Relaxed structures from a DFT study of N2 on S's site in free-standing monolayer 2H-MoS2

They can include metastable forms and reference structures, such as a clean host or a free molecule. Learned potentials proposed many of the starting structures, and made any amorphous part.

A slab (Mo36N2S71, charge +2), relaxed in r2SCAN+rVV10:
109
Lattice="19.0338 0 0 -9.5169 16.4837 0 0 0 19" pbc="T T F"
S 0.03 1.814 7.849
S 3.158 1.849 7.832
S 6.342 1.836 7.782
S 9.511 1.831 7.764
S 12.676 1.827 7.766
S 15.846 1.821 7.777
S -1.585 4.598 7.777
S 4.749 4.586 7.811
S 7.92 4.587 7.777
S 11.089 4.585 7.758
S 14.263 4.586 7.759
S -3.175 7.34 7.766
S 0.014 7.316 7.802
S 3.177 7.308 7.817
S 6.339 7.328 7.795
S 9.504 7.333 7.773
S 12.677 7.335 7.758
S -4.761 10.079 7.764
S -1.577 10.069 7.776
S 1.599 10.062 7.797
S 4.765 10.069 7.804
S 7.926 10.077 7.795
S 11.091 10.079 7.776
S -6.35 12.821 7.782
S -3.17 12.82 7.771
S 0.011 12.814 7.779
S 3.189 12.815 7.797
S 6.363 12.826 7.817
S 9.505 12.825 7.811
S -7.953 15.572 7.831
S -4.764 15.572 7.785
S -1.585 15.567 7.771
S 1.594 15.562 7.776
S 4.774 15.561 7.802
S 1.598 4.54 7.855
S 7.971 15.577 7.855
Mo 6.351 -0.001 9.335
Mo 9.52 0.001 9.326
Mo 12.689 0.004 9.336
Mo 7.936 2.751 9.33
Mo 11.094 2.753 9.318
Mo 14.251 2.754 9.323
Mo 17.384 2.784 9.35
Mo 9.513 5.499 9.326
Mo 12.677 5.502 9.314
Mo 15.843 5.512 9.323
Mo -1.59 8.24 9.336
Mo 7.931 8.242 9.347
Mo 11.097 8.243 9.326
Mo 14.266 8.247 9.318
Mo -3.172 10.986 9.326
Mo 0.004 10.984 9.34
Mo 12.689 10.983 9.33
Mo -4.754 13.732 9.335
Mo -1.582 13.734 9.328
Mo 1.592 13.735 9.34
Mo 15.866 0.006 9.364
Mo 1.609 2.716 9.439
Mo 4.782 2.751 9.363
Mo -0.003 5.488 9.364
Mo 3.175 5.487 9.394
Mo 6.348 5.498 9.353
Mo 1.591 8.236 9.363
Mo 4.763 8.238 9.364
Mo 3.179 10.986 9.357
Mo 6.35 10.987 9.364
Mo 9.516 10.984 9.353
Mo 4.767 13.735 9.363
Mo 7.939 13.738 9.394
Mo 11.112 13.714 9.363
Mo -9.478 16.48 9.439
Mo -6.334 16.478 9.365
N -0.358 2.038 10.623
S 3.265 1.817 10.933
S 6.379 1.824 10.9
S 9.521 1.834 10.882
S 12.667 1.842 10.883
S 15.793 1.846 10.903
S -1.633 4.631 10.903
S 4.787 4.579 10.93
S 7.945 4.578 10.894
S 11.099 4.584 10.876
S 14.249 4.594 10.876
S -3.192 7.34 10.883
S -0.01 7.331 10.91
S 3.178 7.334 10.93
S 6.356 7.326 10.914
S 9.523 7.323 10.891
S 12.683 7.327 10.876
S -4.758 10.069 10.882
S -1.591 10.073 10.89
S 1.584 10.076 10.91
S 4.761 10.072 10.919
S 7.937 10.064 10.914
S 11.111 10.062 10.894
S -6.321 12.795 10.9
S -3.164 12.814 10.885
S 0 12.821 10.892
S 3.169 12.822 10.91
S 6.341 12.812 10.93
S 9.531 12.796 10.93
S -7.872 15.495 10.933
S -4.735 15.555 10.904
S -1.577 15.565 10.885
S 1.584 15.572 10.89
S 4.749 15.574 10.91
S 1.579 4.578 10.952
S 7.928 15.575 10.952
N 0.493 1.547 11.242

A slab (Mo36N2S71, charge +2), relaxed in r2SCAN+rVV10:
109
Lattice="19.0338 0 0 -9.5169 16.4837 0 0 0 19" pbc="T T F"
S 15.864 1.87 7.347
S 3.181 12.822 7.35
S 7.966 15.55 7.347
S 1.592 15.574 7.35
S 6.339 1.836 7.369
S 9.515 1.836 7.354
S 12.69 1.842 7.354
S 3.143 1.856 7.413
S 1.593 4.54 7.413
S -1.607 4.569 7.366
S 4.756 4.577 7.379
S 7.93 4.582 7.357
S 11.101 4.584 7.355
S 14.271 4.587 7.369
S -3.176 7.322 7.369
S 0 7.302 7.38
S 3.174 7.318 7.369
S 6.348 7.323 7.357
S 9.518 7.326 7.355
S 12.687 7.328 7.359
S -4.76 10.072 7.36
S -1.587 10.065 7.36
S 1.588 10.065 7.356
S 4.762 10.069 7.354
S 7.935 10.069 7.355
S 11.104 10.07 7.359
S -6.35 12.819 7.369
S -3.179 12.823 7.36
S 0 12.82 7.353
S 6.355 12.816 7.354
S 9.523 12.812 7.369
S -7.949 15.553 7.366
S -4.778 15.579 7.38
S -1.592 15.573 7.356
S 4.783 15.581 7.358
S -0.002 1.83 7.47
Mo 3.15 0.016 8.941
Mo 6.343 0.004 8.922
Mo 9.519 0.003 8.908
Mo 12.697 0.008 8.906
Mo 15.902 0.023 8.906
Mo 4.77 2.749 8.944
Mo 7.934 2.752 8.916
Mo 11.101 2.752 8.912
Mo 14.267 2.753 8.925
Mo 17.405 2.77 8.922
Mo 0.004 5.467 8.941
Mo 3.18 5.503 8.944
Mo 6.351 5.498 8.922
Mo 9.517 5.496 8.914
Mo 12.682 5.499 8.919
Mo 15.852 5.5 8.938
Mo -1.59 8.237 8.924
Mo 1.589 8.238 8.922
Mo 4.765 8.241 8.916
Mo 7.933 8.24 8.914
Mo 11.102 8.24 8.916
Mo 14.271 8.243 8.92
Mo -3.173 10.988 8.915
Mo 0.002 10.987 8.911
Mo 3.176 10.989 8.908
Mo 6.348 10.984 8.912
Mo 9.517 10.979 8.919
Mo 12.688 10.984 8.92
Mo -4.764 13.735 8.924
Mo -1.587 13.739 8.911
Mo 1.592 13.739 8.904
Mo 4.77 13.738 8.906
Mo 7.931 13.725 8.925
Mo 11.103 13.725 8.938
Mo 9.516 16.434 8.921
Mo 1.58 2.743 9.027
S 3.231 1.827 10.524
S 6.368 1.829 10.484
S 9.52 1.831 10.469
S 12.677 1.829 10.471
S 15.859 1.837 10.469
S -1.6 4.575 10.485
S 1.612 4.631 10.524
S 4.781 4.591 10.495
S 7.939 4.581 10.475
S 11.096 4.579 10.473
S 14.254 4.585 10.482
S -3.18 7.339 10.482
S -0.003 7.323 10.483
S 3.183 7.347 10.484
S 6.351 7.331 10.475
S 9.517 7.325 10.472
S 12.683 7.329 10.477
S -4.757 10.074 10.476
S -1.583 10.077 10.472
S 1.589 10.078 10.47
S 4.76 10.075 10.469
S 7.928 10.066 10.473
S 11.103 10.066 10.477
S -6.336 12.806 10.482
S -3.167 12.821 10.472
S 0.006 12.823 10.463
S 3.178 12.826 10.461
S 6.337 12.81 10.471
S 9.512 12.798 10.482
S -7.941 15.557 10.485
S -4.762 15.566 10.483
S -1.58 15.567 10.47
S 1.594 15.569 10.461
S 4.78 15.58 10.457
S 7.935 15.562 10.469
N 0.384 2.054 10.672
N -0.07 1.792 11.653

A slab (Mo36N2S71, net moment 2 μB), relaxed in r2SCAN+rVV10:
109
Lattice="19.0338 0 0 -9.5169 16.4837 0 0 0 19" pbc="T T F"
S 0.001 1.831 7.472
S 3.18 1.835 7.51
S 6.346 1.833 7.539
S 9.517 1.832 7.544
S 12.689 1.833 7.538
S 15.855 1.835 7.508
S -1.592 4.583 7.508
S 1.593 4.582 7.509
S 4.761 4.579 7.536
S 7.932 4.579 7.545
S 11.103 4.579 7.544
S 14.274 4.58 7.535
S -3.173 7.325 7.538
S 0.001 7.328 7.532
S 3.175 7.325 7.539
S 6.346 7.326 7.545
S 9.518 7.326 7.547
S 12.689 7.326 7.544
S -4.759 10.073 7.544
S -1.586 10.073 7.541
S 1.588 10.073 7.541
S 4.76 10.072 7.544
S 7.932 10.072 7.545
S 11.103 10.072 7.545
S -6.345 12.819 7.539
S -3.172 12.82 7.542
S 0.001 12.82 7.542
S 3.173 12.819 7.541
S 6.347 12.819 7.538
S 9.518 12.819 7.536
S -7.929 15.56 7.509
S -4.756 15.567 7.532
S -1.585 15.568 7.541
S 1.586 15.568 7.541
S 4.758 15.567 7.531
S 7.931 15.56 7.509
Mo 0 0.014 9.038
Mo -1.574 2.74 9.037
Mo 1.575 2.74 9.038
Mo 3.162 0.006 9.074
Mo 6.341 0.001 9.093
Mo 9.518 0 9.098
Mo 12.694 0.001 9.092
Mo 15.873 0.006 9.072
Mo 4.75 2.746 9.088
Mo 7.929 2.747 9.099
Mo 11.106 2.747 9.098
Mo 14.286 2.746 9.086
Mo -3.166 5.487 9.087
Mo 0.001 5.482 9.073
Mo 3.167 5.486 9.088
Mo 6.343 5.493 9.099
Mo 9.518 5.494 9.102
Mo 12.692 5.493 9.098
Mo -4.757 8.239 9.099
Mo -1.585 8.237 9.093
Mo 1.586 8.237 9.093
Mo 4.758 8.239 9.099
Mo 7.931 8.242 9.102
Mo 11.104 8.242 9.102
Mo -6.345 10.991 9.099
Mo -3.172 10.989 9.098
Mo 0.001 10.987 9.097
Mo 3.174 10.988 9.098
Mo 6.347 10.991 9.099
Mo 9.518 10.991 9.098
Mo -7.934 13.745 9.088
Mo -4.761 13.739 9.093
Mo -1.587 13.737 9.097
Mo 1.588 13.737 9.097
Mo 4.763 13.739 9.092
Mo 7.935 13.745 9.087
N 0 1.831 10.328
S 3.136 1.834 10.627
S 6.334 1.832 10.649
S 12.702 1.832 10.648
S 15.899 1.834 10.625
S -1.57 4.545 10.626
S 1.571 4.545 10.626
S 4.75 4.573 10.648
S 14.285 4.573 10.647
S -3.166 7.315 10.648
S 0.001 7.308 10.641
S 3.168 7.316 10.649
S -6.35 12.83 10.649
S 6.351 12.83 10.648
S 9.517 12.831 10.648
S -7.951 15.598 10.626
S -4.773 15.577 10.641
S 4.775 15.577 10.64
S 7.952 15.598 10.626
S 9.518 1.831 10.654
S 7.928 4.577 10.656
S 11.107 4.577 10.655
S 6.343 7.324 10.656
S 9.518 7.326 10.658
S 12.693 7.324 10.656
S -4.758 10.073 10.654
S -1.585 10.068 10.652
S 1.586 10.068 10.652
S 4.759 10.073 10.654
S 7.932 10.076 10.656
S 11.103 10.076 10.656
S -3.175 12.823 10.652
S 0.001 12.82 10.652
S 3.177 12.823 10.651
S -1.59 15.57 10.652
S 1.592 15.57 10.651
N -0.002 1.831 11.528

A slab (Mo36N2S71), relaxed in r2SCAN+rVV10:
109
Lattice="19.0338 0 0 -9.5169 16.4837 0 0 0 19" pbc="T T F"
S 3.191 1.847 7.205
S -7.934 15.544 7.205
S -4.741 15.558 7.243
S 6.351 1.837 7.267
S 9.523 1.833 7.285
S 12.701 1.836 7.307
S -0.038 1.853 7.303
S 1.575 4.575 7.268
S 4.757 4.581 7.278
S 7.931 4.581 7.284
S 11.103 4.581 7.296
S 14.275 4.579 7.314
S -3.171 7.314 7.307
S -0.003 7.305 7.305
S 3.171 7.324 7.285
S 6.342 7.327 7.289
S 9.514 7.328 7.291
S 12.687 7.325 7.296
S -4.757 10.068 7.285
S -1.58 10.061 7.29
S 1.59 10.065 7.291
S 4.761 10.072 7.292
S 7.929 10.075 7.289
S 11.101 10.072 7.284
S -6.346 12.813 7.267
S -3.162 12.809 7.269
S 0.012 12.814 7.283
S 3.182 12.821 7.292
S 6.345 12.823 7.286
S 9.514 12.821 7.278
S -1.571 15.564 7.269
S 1.6 15.569 7.29
S 4.775 15.581 7.305
S 7.929 15.58 7.268
S 15.897 1.86 7.359
S -1.593 4.534 7.359
Mo 1.623 2.672 8.75
Mo 0.084 0.006 8.75
Mo 3.165 0.004 8.772
Mo 6.348 -0.001 8.812
Mo 4.749 2.736 8.82
Mo 7.927 2.746 8.834
Mo 3.17 5.486 8.829
Mo 6.342 5.49 8.839
Mo 9.511 5.496 8.846
Mo 1.589 8.233 8.849
Mo 4.756 8.238 8.846
Mo 7.928 8.243 8.846
Mo 11.099 8.246 8.846
Mo -6.345 10.993 8.834
Mo -3.169 10.987 8.837
Mo 0.004 10.985 8.843
Mo 3.176 10.987 8.847
Mo 6.347 10.994 8.847
Mo 9.519 10.994 8.839
Mo -4.756 13.734 8.812
Mo -1.582 13.734 8.828
Mo 1.592 13.735 8.843
Mo 4.767 13.739 8.849
Mo 7.937 13.742 8.83
Mo -7.926 13.75 8.82
Mo 0.004 16.482 8.837
Mo 12.695 0 8.856
Mo 15.876 0.014 8.864
Mo 11.098 2.748 8.85
Mo 14.263 2.759 8.882
Mo -0.004 5.475 8.864
Mo 12.682 5.498 8.86
Mo 15.845 5.499 8.882
Mo -4.762 8.246 8.85
Mo -1.583 8.237 8.856
Mo -1.56 2.733 8.981
S -4.772 15.575 10.348
S 3.125 1.788 10.364
S 6.33 1.821 10.378
S 9.505 1.827 10.396
S 12.667 1.828 10.417
S 1.595 4.49 10.356
S 4.75 4.564 10.384
S 7.922 4.573 10.396
S 11.089 4.58 10.408
S 14.253 4.591 10.434
S -3.18 7.347 10.417
S 0.01 7.318 10.411
S 3.171 7.309 10.401
S 6.342 7.32 10.399
S 9.512 7.329 10.402
S 12.681 7.337 10.408
S -4.76 10.085 10.396
S -1.584 10.078 10.401
S 1.589 10.07 10.401
S 4.761 10.072 10.402
S 7.934 10.079 10.399
S 11.104 10.084 10.397
S -6.343 12.838 10.378
S -3.175 12.827 10.381
S -0.001 12.821 10.393
S 3.177 12.82 10.401
S 6.359 12.83 10.401
S 9.526 12.835 10.384
S -7.916 15.63 10.364
S -1.593 15.567 10.381
S 1.583 15.564 10.401
S 4.77 15.563 10.411
S 8.012 15.605 10.356
S 15.798 1.817 10.451
S -1.605 4.642 10.451
N -0.49 2.116 10.743
N -0.182 1.94 11.795

A slab (Mo36N2S71, charge +1, net moment 1 μB), relaxed in r2SCAN+rVV10:
109
Lattice="19.0338 0 0 -9.5169 16.4837 0 0 0 19" pbc="T T F"
S -0.016 1.841 7.613
S 3.18 1.839 7.601
S 6.349 1.836 7.623
S 9.52 1.835 7.632
S 12.695 1.836 7.643
S 1.59 4.578 7.62
S 4.76 4.584 7.629
S 7.933 4.582 7.632
S 11.105 4.582 7.638
S 14.278 4.578 7.65
S -3.174 7.319 7.643
S 0 7.318 7.638
S 3.176 7.322 7.635
S 6.346 7.327 7.633
S 9.516 7.326 7.635
S 12.687 7.323 7.638
S -4.76 10.069 7.632
S -1.585 10.067 7.633
S 1.59 10.069 7.633
S 4.762 10.071 7.635
S 7.931 10.071 7.633
S 11.101 10.07 7.632
S -6.346 12.815 7.623
S -3.171 12.817 7.625
S 0.004 12.818 7.629
S 3.178 12.819 7.633
S 6.35 12.82 7.635
S 9.514 12.817 7.629
S -7.933 15.557 7.601
S -4.756 15.567 7.616
S -1.582 15.568 7.625
S 1.592 15.57 7.633
S 4.766 15.571 7.637
S 7.934 15.565 7.62
S 15.882 1.855 7.672
S -1.596 4.549 7.672
Mo 1.594 2.743 9.15
Mo -9.509 16.479 9.15
Mo 3.163 0.005 9.16
Mo 6.343 0.002 9.177
Mo 9.518 0.001 9.186
Mo 12.693 0.001 9.193
Mo 15.874 0.001 9.195
Mo 4.758 2.747 9.178
Mo 7.93 2.749 9.185
Mo 11.101 2.75 9.194
Mo 14.27 2.75 9.21
Mo 0.005 5.483 9.195
Mo 3.17 5.487 9.19
Mo 6.345 5.495 9.189
Mo 9.516 5.496 9.192
Mo 12.687 5.496 9.201
Mo 15.857 5.497 9.21
Mo -1.585 8.238 9.193
Mo 1.59 8.237 9.19
Mo 4.76 8.239 9.191
Mo 7.931 8.242 9.191
Mo 11.101 8.242 9.192
Mo 14.272 8.242 9.194
Mo -3.173 10.988 9.186
Mo 0.002 10.986 9.187
Mo 3.176 10.987 9.189
Mo 6.348 10.989 9.191
Mo 9.517 10.988 9.189
Mo 12.687 10.989 9.186
Mo -7.931 13.736 9.178
Mo -4.761 13.737 9.177
Mo -1.586 13.736 9.182
Mo 1.59 13.736 9.187
Mo 4.765 13.736 9.19
Mo 7.936 13.742 9.19
Mo -1.569 2.737 9.254
N 0.115 1.765 10.421
S 3.161 1.83 10.721
S 6.341 1.829 10.736
S 9.512 1.83 10.744
S 1.584 4.549 10.741
S 4.761 4.573 10.742
S 7.929 4.577 10.746
S 0.006 7.323 10.748
S 3.174 7.32 10.747
S 6.346 7.324 10.748
S 9.515 7.327 10.749
S -4.76 10.078 10.745
S -1.585 10.075 10.744
S 1.588 10.071 10.744
S 4.761 10.072 10.747
S 7.933 10.073 10.748
S 11.103 10.076 10.746
S -6.344 12.824 10.737
S -3.175 12.824 10.737
S 0 12.821 10.74
S 3.175 12.82 10.744
S 6.351 12.822 10.747
S 9.523 12.821 10.742
S -7.935 15.579 10.721
S -4.77 15.574 10.726
S -1.591 15.568 10.737
S 1.585 15.566 10.744
S 4.764 15.564 10.748
S 7.955 15.584 10.741
S 12.676 1.827 10.755
S 15.828 1.81 10.763
S -1.584 4.618 10.763
S 11.097 4.58 10.752
S 14.265 4.585 10.768
S -3.175 7.339 10.755
S 12.685 7.331 10.752
N -0.465 2.1 11.399

A slab (Mo36N2S71, charge +1, net moment 1 μB), relaxed in r2SCAN+rVV10:
109
Lattice="19.0338 0 0 -9.5169 16.4837 0 0 0 19" pbc="T T F"
S 6.349 1.839 7.303
S 9.521 1.834 7.313
S 12.698 1.836 7.331
S 3.186 1.857 7.264
S 1.592 4.577 7.305
S 4.762 4.585 7.315
S 7.933 4.583 7.312
S 11.105 4.581 7.32
S 14.277 4.578 7.338
S -3.172 7.316 7.331
S -0.001 7.306 7.335
S 3.174 7.326 7.318
S 6.345 7.328 7.316
S 9.516 7.327 7.316
S 12.688 7.323 7.32
S -4.759 10.068 7.313
S -1.583 10.063 7.318
S 1.589 10.066 7.32
S 4.76 10.072 7.319
S 7.93 10.072 7.316
S 11.101 10.069 7.312
S -6.349 12.813 7.303
S -3.171 12.816 7.304
S 0.006 12.817 7.313
S 3.18 12.822 7.32
S 6.346 12.819 7.318
S 9.513 12.815 7.315
S -7.947 15.543 7.265
S -4.761 15.57 7.295
S -1.581 15.569 7.304
S 1.596 15.57 7.318
S 4.776 15.579 7.335
S 7.935 15.564 7.306
S -0.014 1.839 7.386
S 15.892 1.856 7.375
S -1.593 4.54 7.375
Mo 3.147 0.015 8.831
Mo 1.637 2.725 8.823
Mo -9.472 16.451 8.824
Mo 6.343 0.004 8.853
Mo 9.518 0.001 8.867
Mo 12.693 0.002 8.883
Mo 15.878 0.014 8.895
Mo 4.758 2.745 8.864
Mo 7.931 2.749 8.866
Mo 11.1 2.75 8.876
Mo 14.266 2.753 8.905
Mo -0.004 5.473 8.895
Mo 3.177 5.495 8.874
Mo 6.348 5.495 8.871
Mo 9.515 5.496 8.873
Mo 12.684 5.498 8.884
Mo 15.851 5.499 8.905
Mo -1.586 8.238 8.883
Mo 1.59 8.235 8.879
Mo 4.76 8.24 8.876
Mo 7.931 8.242 8.873
Mo 11.101 8.242 8.873
Mo 14.271 8.243 8.876
Mo -3.172 10.988 8.867
Mo 0.001 10.986 8.871
Mo 3.175 10.988 8.875
Mo 6.347 10.988 8.876
Mo 9.518 10.986 8.871
Mo 12.687 10.988 8.866
Mo -7.929 13.738 8.865
Mo -4.763 13.736 8.853
Mo -1.587 13.737 8.861
Mo 1.589 13.737 8.871
Mo 4.766 13.736 8.879
Mo 7.933 13.732 8.874
Mo -1.578 2.743 8.99
S 3.152 1.815 10.41
S 6.344 1.827 10.417
S 9.51 1.83 10.426
S 12.668 1.829 10.443
S 1.6 4.535 10.411
S 4.765 4.575 10.424
S 7.93 4.577 10.427
S 11.094 4.581 10.434
S -3.181 7.345 10.443
S 0.007 7.321 10.44
S 3.177 7.323 10.434
S 6.347 7.325 10.43
S 9.515 7.327 10.43
S 12.683 7.333 10.434
S -4.76 10.08 10.426
S -1.586 10.077 10.43
S 1.587 10.073 10.43
S 4.76 10.072 10.432
S 7.933 10.072 10.43
S 11.105 10.075 10.428
S -6.341 12.824 10.417
S -3.177 12.827 10.415
S -0.003 12.822 10.422
S 3.173 12.82 10.43
S 6.349 12.818 10.434
S 9.523 12.817 10.425
S -7.926 15.593 10.41
S -4.777 15.579 10.395
S -1.594 15.569 10.415
S 1.582 15.566 10.43
S 4.766 15.565 10.44
S 7.976 15.578 10.411
S 15.803 1.822 10.478
S -1.607 4.634 10.478
S 14.255 4.591 10.456
N -0.426 2.077 10.697
N -0.083 1.879 11.736

A slab (Mo36N2S71, charge +1, net moment 3 μB), relaxed in r2SCAN+rVV10:
109
Lattice="19.0338 0 0 -9.5169 16.4837 0 0 0 19" pbc="T T F"
S -0.004 1.833 7.474
S 3.177 1.836 7.512
S 6.342 1.835 7.544
S 12.683 1.835 7.544
S 15.848 1.836 7.512
S -1.597 4.587 7.512
S 1.589 4.587 7.512
S 4.757 4.582 7.541
S 14.269 4.582 7.541
S -3.179 7.328 7.544
S -0.004 7.332 7.537
S 3.171 7.328 7.544
S -1.591 10.076 7.548
S 1.583 10.076 7.548
S -6.349 12.82 7.544
S -3.176 12.821 7.548
S -0.004 12.822 7.549
S 3.168 12.821 7.548
S 6.341 12.82 7.544
S 9.513 12.819 7.541
S -7.933 15.56 7.512
S -4.759 15.568 7.537
S -1.589 15.57 7.548
S 1.581 15.57 7.548
S 4.751 15.568 7.537
S 7.925 15.56 7.512
S 9.513 1.834 7.551
S 7.928 4.581 7.551
S 11.098 4.581 7.551
S 6.342 7.328 7.551
S 9.513 7.328 7.554
S 12.684 7.328 7.551
S -4.763 10.074 7.551
S 4.755 10.075 7.551
S 7.927 10.074 7.551
S 11.099 10.074 7.551
Mo -0.004 0.015 9.036
Mo -1.579 2.743 9.036
Mo 1.571 2.743 9.036
Mo 3.158 0.008 9.074
Mo 6.337 0.003 9.097
Mo 9.513 0.002 9.103
Mo 12.689 0.003 9.097
Mo 15.868 0.008 9.074
Mo 4.745 2.748 9.09
Mo 7.924 2.749 9.103
Mo 11.101 2.749 9.104
Mo 14.281 2.748 9.09
Mo -3.171 5.489 9.09
Mo -0.004 5.484 9.074
Mo 3.163 5.489 9.09
Mo 6.339 5.495 9.103
Mo 9.513 5.496 9.107
Mo 12.687 5.495 9.103
Mo -1.59 8.24 9.097
Mo 1.582 8.24 9.097
Mo 4.753 8.241 9.103
Mo 7.927 8.244 9.107
Mo 11.099 8.244 9.107
Mo 14.272 8.241 9.104
Mo -3.177 10.991 9.103
Mo -0.004 10.99 9.102
Mo 3.169 10.991 9.103
Mo 6.342 10.993 9.103
Mo 9.513 10.993 9.103
Mo 12.684 10.993 9.103
Mo -7.938 13.747 9.09
Mo -4.766 13.74 9.097
Mo -1.591 13.739 9.102
Mo 1.583 13.739 9.102
Mo 4.758 13.74 9.097
Mo 7.93 13.747 9.09
N -0.004 1.833 10.328
S 3.13 1.836 10.624
S 15.896 1.836 10.625
S -1.573 4.546 10.625
S 1.566 4.546 10.624
S 4.745 4.575 10.648
S 14.281 4.575 10.649
S -0.004 7.309 10.642
S 9.513 12.834 10.649
S -7.956 15.601 10.624
S -4.779 15.579 10.641
S 4.771 15.579 10.642
S 7.949 15.601 10.624
S 6.329 1.834 10.65
S 9.513 1.833 10.657
S 12.697 1.834 10.651
S 7.923 4.579 10.659
S 11.102 4.579 10.659
S -3.171 7.317 10.651
S 3.163 7.317 10.65
S 6.338 7.326 10.659
S 9.513 7.328 10.661
S 12.688 7.326 10.659
S -4.762 10.075 10.657
S -1.59 10.07 10.655
S 1.582 10.07 10.655
S 4.755 10.075 10.657
S 7.927 10.079 10.659
S 11.099 10.079 10.659
S -6.355 12.833 10.65
S -3.18 12.825 10.654
S -0.004 12.822 10.656
S 3.172 12.825 10.655
S 6.347 12.833 10.651
S -1.595 15.572 10.654
S 1.587 15.572 10.655
N -0.004 1.833 11.526

A slab (Mo36N2S71, charge +1, net moment 1 μB), relaxed in HSE06:
109
Lattice="18.902 0 0 -9.451 16.3696 0 0 0 19" pbc="T T F"
S -0.018 1.829 7.623
S 3.155 1.827 7.607
S 6.303 1.823 7.623
S 9.454 1.822 7.629
S 12.607 1.823 7.64
S 1.579 4.543 7.625
S 11.028 4.55 7.635
S 14.179 4.545 7.647
S 4.726 4.551 7.629
S 7.877 4.55 7.629
S -3.152 7.269 7.64
S 0.001 7.267 7.636
S 3.153 7.271 7.633
S 6.302 7.276 7.631
S 9.451 7.275 7.632
S 12.6 7.272 7.635
S -4.727 10 7.629
S -1.574 9.998 7.63
S 1.579 9.999 7.63
S 4.729 10.001 7.632
S 7.876 10.002 7.631
S 11.024 10.001 7.629
S -6.303 12.728 7.623
S -3.15 12.729 7.623
S 0.004 12.73 7.626
S 3.156 12.731 7.63
S 6.306 12.732 7.633
S 9.448 12.729 7.629
S -7.881 15.452 7.607
S -4.725 15.46 7.617
S -1.572 15.461 7.623
S 1.581 15.462 7.63
S 4.733 15.464 7.636
S 7.881 15.459 7.625
S 15.772 1.842 7.671
S -1.585 4.518 7.671
Mo 3.142 0.005 9.157
Mo 6.299 0.002 9.168
Mo 9.452 0.001 9.175
Mo 12.604 0.001 9.183
Mo 15.762 0.001 9.189
Mo -1.562 2.721 9.247
Mo 1.581 2.724 9.152
Mo 4.725 2.728 9.171
Mo 7.875 2.73 9.175
Mo 11.024 2.73 9.182
Mo 14.172 2.73 9.2
Mo 0.004 5.446 9.189
Mo 3.149 5.449 9.182
Mo 6.301 5.457 9.178
Mo 9.45 5.458 9.181
Mo 12.6 5.458 9.189
Mo 15.748 5.46 9.2
Mo -1.574 8.182 9.183
Mo 1.579 8.18 9.18
Mo 4.728 8.182 9.181
Mo 7.876 8.184 9.18
Mo 11.025 8.185 9.181
Mo 14.174 8.185 9.182
Mo -6.302 10.913 9.175
Mo -3.151 10.912 9.175
Mo 0.002 10.911 9.176
Mo 3.154 10.911 9.178
Mo 6.304 10.913 9.181
Mo 9.451 10.912 9.178
Mo -7.876 13.641 9.171
Mo -4.728 13.642 9.168
Mo -1.575 13.641 9.171
Mo 1.578 13.641 9.176
Mo 4.731 13.64 9.18
Mo 7.881 13.646 9.182
Mo -9.444 16.367 9.152
N 0.112 1.754 10.422
S 3.144 1.817 10.711
S 6.299 1.817 10.72
S 9.446 1.818 10.726
S 12.587 1.815 10.736
S 15.715 1.796 10.747
S 1.575 4.524 10.728
S 4.729 4.543 10.726
S 7.875 4.546 10.727
S 11.02 4.548 10.733
S -1.574 4.59 10.747
S 14.166 4.553 10.75
S -3.154 7.289 10.736
S 0.006 7.276 10.731
S 3.153 7.271 10.729
S 6.302 7.274 10.729
S 9.45 7.276 10.729
S 12.597 7.28 10.733
S -4.727 10.008 10.726
S -1.574 10.006 10.725
S 1.577 10.003 10.725
S 4.727 10.002 10.728
S 7.878 10.003 10.729
S 11.027 10.005 10.727
S -6.299 12.734 10.72
S -3.152 12.735 10.719
S 0 12.732 10.721
S 3.152 12.731 10.725
S 6.306 12.732 10.729
S 9.457 12.731 10.726
S -7.877 15.467 10.711
S -4.734 15.465 10.711
S -1.579 15.46 10.719
S 1.574 15.458 10.725
S 4.728 15.455 10.731
S 7.895 15.472 10.728
N -0.469 2.089 11.393
